Relaxed structures from a DFT study of a free-standing (100) film of 6 cation layers cut from antipolar orthorhombic (Pbca) Hf0.5Zr0.5O2; indexed on a 10.0 × 5.2 × 5.1 Å cell, Hf and Zr in alternate planes, with 2 × (O replaced by 2 F) on each face per 27 Å² cell

They can include metastable forms, forms that only their symmetry keeps from distorting, and reference structures, such as a clean host or a free molecule. Many lattices were held, and may come from another functional. Learned potentials proposed many of the starting structures, and made any amorphous part.

A film (8 F, 6 Hf, 20 O and 6 Zr atoms), relaxed in r2SCAN+rVV10:
40
Lattice="5.0634 0 0 0 5.2385 0 0 0 29" pbc="T T F"
F 4.657 0.945 6.985
F 2.108 1.721 7.016
F 0.083 3.66 7.15
F 2.605 4.281 7.2
Hf 1.095 0.102 8.095
Zr 3.65 2.572 8.117
O 2.562 0.995 9.301
O 0.046 1.612 9.29
O 0.355 4.239 9.607
O 2.885 3.589 9.657
Hf 1.383 2.502 10.646
Zr 3.925 0.089 10.66
O 0.603 0.786 11.668
O 3.119 1.858 11.655
O 0.541 3.39 12.269
O 3.071 4.508 12.315
Zr 3.81 2.755 13.32
Hf 1.279 5.073 13.329
O 5.053 1.242 14.31
O 2.499 1.345 14.309
O 2.541 3.862 14.689
O 0.031 3.964 14.691
Zr 3.783 0.135 15.679
Hf 1.25 2.454 15.671
O 1.989 0.771 16.731
O 4.522 1.889 16.684
O 1.927 3.406 17.332
O 4.474 4.477 17.345
Zr 3.668 2.708 18.34
Hf 1.147 5.122 18.354
O 4.709 0.97 19.344
O 2.175 1.62 19.393
O 5.031 3.615 19.699
O 2.483 4.231 19.71
Hf 1.434 2.722 20.905
Zr 3.942 5.192 20.883
F 2.446 1.041 21.85
F 4.987 1.662 21.801
F 2.935 3.565 22.015
F 0.42 4.341 21.984
